Relaxed structures: P63/mmc Ti2AlC(0001) on R3m MoS2(0001)

1 cell of Ti2AlC(0001) on 1 of MoS2(0001), with [2-1-10] along [1-210]; the film is strained by +4.1% and +4.1% in the plane and −2.1% along its normal. The learned potential PET-MAD placed the film on the substrate, for up to three pairs of terminations. DFT then relaxed up to 6 Å on each side of the interface, with the rest of the substrate held and the rest of the film rigid, and the same atoms of each slab alone.

The interface (2 Al, 2 C, 4 Mo, 8 S and 4 Ti atoms), relaxed in r2SCAN+rVV10:
20
Lattice="3.1776 0 0 -1.5888 2.7519 0 0 0 48" pbc="T T F"
S 1.587 0.927 6.772
Mo -0.003 0.009 8.327
S 1.587 0.928 9.881
S 0 0 12.916
Mo 0 1.835 14.47
S 0 0 16.025
S 0 1.835 19.118
Mo 1.589 0.917 20.673
S 0 1.835 22.228
S 1.604 0.912 25.277
Mo -1.571 2.745 26.81
S 1.607 0.91 28.483
Ti -1.562 2.74 30.115
C 0.024 1.825 31.293
Ti 1.612 0.908 32.365
Al -1.561 2.74 34.608
Ti 1.617 0.905 36.816
C 0.028 1.823 37.937
Ti -1.56 2.74 39.066
Al 1.623 0.906 41.248

The slab of R3m MoS2(0001) alone (4 Mo and 8 S atoms), relaxed in r2SCAN+rVV10:
12
Lattice="3.1776 0 0 -1.5888 2.7519 0 0 0 35.84" pbc="T T F"
S 1.587 0.927 7.121
Mo -0.003 0.009 8.675
S 1.587 0.928 10.229
S 0 0 13.264
Mo 0 1.835 14.819
S 0 0 16.374
S 0 1.835 19.467
Mo 1.589 0.917 21.021
S 0 1.835 22.576
S 1.59 0.908 25.611
Mo 1.589 2.742 27.164
S 1.589 0.909 28.719

The strained slab of P63/mmc Ti2AlC(0001) alone (2 Al, 2 C and 4 Ti atoms), relaxed in r2SCAN+rVV10:
8
Lattice="3.1776 0 0 -1.5888 2.7519 0 0 0 25.6" pbc="T T F"
Ti -1.551 2.738 7.263
C 0.037 1.821 8.29
Ti 1.628 0.903 9.458
Al -1.556 2.741 11.674
Ti 1.622 0.906 13.882
C 0.033 1.824 15.003
Ti -1.556 2.742 16.132
Al 1.628 0.907 18.314
